Relaxed structures: Pm-3n Nb3Sn(111) on Fm-3m Co(111)

1 cell of Nb3Sn(111) on 9 of Co(111), with [01-1] along [10-1]; the film is strained by −0.7% and −0.7% in the plane and +0.8% along its normal. The learned potential PET-MAD placed the film on the substrate, for up to three pairs of terminations. DFT then relaxed up to 6 Å on each side of the interface, with the rest of the substrate held and the rest of the film rigid, and the same atoms of each slab alone.

The interface (54 Co, 24 Nb and 8 Sn atoms), relaxed in r2SCAN+rVV10:
86
Lattice="7.4294 0 0 -3.7147 6.4341 0 0 0 38.4" pbc="T T F"
Co 1.238 0.715 7.537
Co 3.715 0.715 7.537
Co 6.191 0.715 7.537
Co 0 2.86 7.537
Co 2.477 2.86 7.537
Co 4.953 2.86 7.537
Co -1.238 5.004 7.537
Co 1.238 5.004 7.537
Co 3.715 5.004 7.537
Co 0 1.43 9.559
Co 2.477 1.43 9.559
Co 4.953 1.43 9.559
Co -1.238 3.575 9.559
Co 1.238 3.575 9.559
Co 3.715 3.575 9.559
Co -2.477 5.719 9.559
Co 0 5.719 9.559
Co 2.476 5.719 9.559
Co 0 0 11.581
Co 2.477 0 11.581
Co 4.953 0 11.581
Co -1.238 2.145 11.581
Co 1.238 2.145 11.581
Co 3.715 2.145 11.581
Co -2.477 4.289 11.581
Co 0 4.289 11.581
Co 2.476 4.289 11.581
Co 1.242 0.718 13.6
Co 3.715 0.715 13.602
Co 6.181 0.715 13.59
Co 2.482 2.85 13.591
Co 0.001 2.859 13.579
Co 4.955 2.855 13.601
Co -1.231 5.013 13.592
Co 1.235 5.005 13.6
Co 3.716 5.004 13.613
Co -0.033 1.411 15.576
Co 2.498 1.412 15.646
Co 4.93 1.42 15.646
Co -1.234 3.612 15.577
Co 1.272 3.553 15.575
Co 3.714 3.559 15.631
Co -2.46 5.724 15.631
Co 0.006 5.745 15.648
Co 2.465 5.728 15.63
Co 1.187 2.073 17.505
Co -1.28 2.224 17.509
Co 0.09 4.285 17.504
Co 2.478 4.322 17.603
Co 4.927 4.275 17.605
Co -3.69 6.417 17.598
Co 4.954 0.016 17.802
Co 3.699 2.138 17.786
Co -1.229 6.428 17.799
Nb -0.724 1.271 19.624
Nb 1.76 3.006 19.623
Nb -0.995 4.293 19.625
Sn 3.725 5.002 20.081
Nb 1.932 0.713 20.785
Nb 4.627 2.265 20.771
Nb 0.909 5.59 20.775
Sn 0.014 2.86 21.874
Nb 6.486 0.13 22.412
Nb 2.859 3.389 22.412
Nb -1.87 5.054 22.412
Sn 3.731 0.713 23.187
Nb 0.958 1.213 23.994
Nb 5.55 2.863 23.999
Nb 0.97 4.498 23.992
Sn 3.731 5.003 24.727
Nb 5.578 0.715 25.496
Nb 2.809 2.313 25.497
Nb -0.909 5.546 25.499
Sn 0.017 2.858 26.275
Nb 0.925 0.177 27.078
Nb 4.67 3.414 27.078
Nb 1.883 4.987 27.075
Sn 3.731 0.716 27.674
Nb 6.436 1.279 28.607
Nb 1.881 2.776 28.61
Nb -0.843 4.522 28.611
Sn 3.732 5.003 29.376
Nb 2.001 0.64 29.968
Nb 4.525 2.25 29.973
Nb 0.948 5.69 29.971
Sn 0.008 2.859 30.883

The strained slab of Pm-3n Nb3Sn(111) alone (24 Nb and 8 Sn atoms), relaxed in r2SCAN+rVV10:
32
Lattice="7.4294 0 0 -3.7147 6.4341 0 0 0 25.6" pbc="T T F"
Nb -0.644 1.353 7.134
Nb 1.651 3.039 7.138
Nb -0.957 4.184 7.136
Sn 3.73 5.002 7.62
Nb 1.859 0.83 8.48
Nb 4.769 2.268 8.479
Nb 0.838 5.467 8.477
Sn 0.013 2.855 9.459
Nb 6.505 0.176 9.944
Nb 2.803 3.38 9.942
Nb -1.838 5.005 9.948
Sn 3.727 0.709 10.783
Nb 0.953 1.198 11.57
Nb 5.539 2.864 11.575
Nb 0.973 4.494 11.575
Sn 3.727 4.995 12.297
Nb 5.574 0.706 13.066
Nb 2.805 2.305 13.067
Nb -0.912 5.538 13.069
Sn 0.013 2.849 13.845
Nb 0.921 0.168 14.648
Nb 4.666 3.405 14.648
Nb 1.879 4.978 14.645
Sn 3.728 0.707 15.244
Nb 6.432 1.271 16.177
Nb 1.877 2.768 16.18
Nb -0.847 4.513 16.181
Sn 3.729 4.995 16.946
Nb 1.997 0.631 17.538
Nb 4.522 2.241 17.543
Nb 0.944 5.682 17.541
Sn 0.004 2.851 18.453

The interface (54 Co, 24 Nb and 8 Sn atoms), relaxed in r2SCAN+rVV10:
86
Lattice="7.4294 0 0 -3.7147 6.4341 0 0 0 35.84" pbc="T T F"
Co 1.238 0.715 6.502
Co 3.715 0.715 6.502
Co 6.191 0.715 6.502
Co 0 2.86 6.502
Co 2.477 2.86 6.502
Co 4.953 2.86 6.502
Co -1.238 5.004 6.502
Co 1.238 5.004 6.502
Co 3.715 5.004 6.502
Co 0 1.43 8.524
Co 2.477 1.43 8.524
Co 4.953 1.43 8.524
Co -1.238 3.575 8.524
Co 1.238 3.575 8.524
Co 3.715 3.575 8.524
Co -2.477 5.719 8.524
Co 0 5.719 8.524
Co 2.476 5.719 8.524
Co 0 0 10.546
Co 2.477 0 10.546
Co 4.953 0 10.546
Co -1.238 2.145 10.546
Co 1.238 2.145 10.546
Co 3.715 2.145 10.546
Co -2.477 4.289 10.546
Co 0 4.289 10.546
Co 2.476 4.289 10.546
Co 1.24 0.714 12.551
Co 3.715 0.717 12.554
Co 6.194 0.712 12.559
Co 0 2.856 12.554
Co 2.476 2.859 12.558
Co 4.956 2.858 12.558
Co -1.235 5.006 12.558
Co 1.24 5.003 12.564
Co 3.72 5.003 12.554
Co 0.011 1.425 14.568
Co 2.472 1.422 14.57
Co 4.963 1.432 14.571
Co -1.24 3.579 14.57
Co 1.222 3.56 14.581
Co 3.716 3.564 14.57
Co -2.475 5.728 14.567
Co 0.002 5.742 14.579
Co 2.501 5.706 14.58
Co -1.171 2.138 16.513
Co 3.677 2.091 16.515
Co -2.5 4.349 16.51
Co 0.011 0.011 16.616
Co 1.245 2.131 16.619
Co -0.004 4.341 16.561
Co 2.439 4.255 16.564
Co -1.25 6.433 16.62
Co 1.29 6.415 16.561
Sn 4.957 2.867 18.521
Nb 3.99 0.005 18.841
Nb 0.489 3.461 18.841
Nb 2.959 5.133 18.843
Sn 1.242 0.722 19.477
Nb 5.865 1.18 20.495
Nb 3.039 2.923 20.491
Nb -1.467 4.495 20.499
Sn 1.241 5.011 21.244
Nb 3.095 0.722 21.89
Nb 0.314 2.328 21.892
Nb 4.029 5.548 21.888
Sn 4.953 2.866 22.721
Nb 5.914 0.194 23.468
Nb 2.155 3.373 23.47
Nb -0.639 5.035 23.469
Sn 1.24 0.721 24.24
Nb 4.012 1.234 24.967
Nb -0.593 2.866 24.963
Nb 4.011 4.497 24.964
Sn 1.24 5.01 25.771
Nb 6.84 0.685 26.611
Nb 2.124 2.321 26.615
Nb -1.53 5.592 26.612
Sn 4.956 2.868 27.076
Nb 4.107 0.246 28.108
Nb 0.223 3.441 28.104
Nb 3.102 4.912 28.108
Sn 1.241 0.722 29.012
Nb 5.87 1.481 29.401
Nb 3.295 2.769 29.397
Nb -1.731 4.353 29.4

The strained slab of Pm-3n Nb3Sn(111) alone (24 Nb and 8 Sn atoms), relaxed in r2SCAN+rVV10:
32
Lattice="7.4294 0 0 -3.7147 6.4341 0 0 0 25.6" pbc="T T F"
Sn 4.956 2.863 7.254
Nb 0.497 3.471 8.068
Nb 2.962 5.129 8.078
Nb 0.292 6.427 8.064
Sn 1.246 0.72 8.671
Nb 3.059 2.965 9.445
Nb -1.434 4.452 9.447
Nb 5.808 1.176 9.45
Sn 1.24 5.009 10.384
Nb 0.289 2.338 10.949
Nb 4.028 5.517 10.947
Nb 3.12 0.737 10.957
Sn 4.955 2.867 11.765
Nb 5.917 0.214 12.534
Nb 2.174 3.359 12.536
Nb -0.658 5.03 12.534
Sn 1.24 0.721 13.29
Nb 4.012 1.233 14.017
Nb -0.593 2.865 14.013
Nb 4.012 4.496 14.013
Sn 1.24 5.009 14.82
Nb 6.84 0.684 15.661
Nb 2.124 2.32 15.665
Nb -1.53 5.591 15.662
Sn 4.956 2.867 16.126
Nb 4.107 0.245 17.158
Nb 0.223 3.441 17.154
Nb 3.102 4.912 17.157
Sn 1.241 0.721 18.062
Nb 3.296 2.768 18.447
Nb -1.731 4.353 18.45
Nb 5.87 1.48 18.451
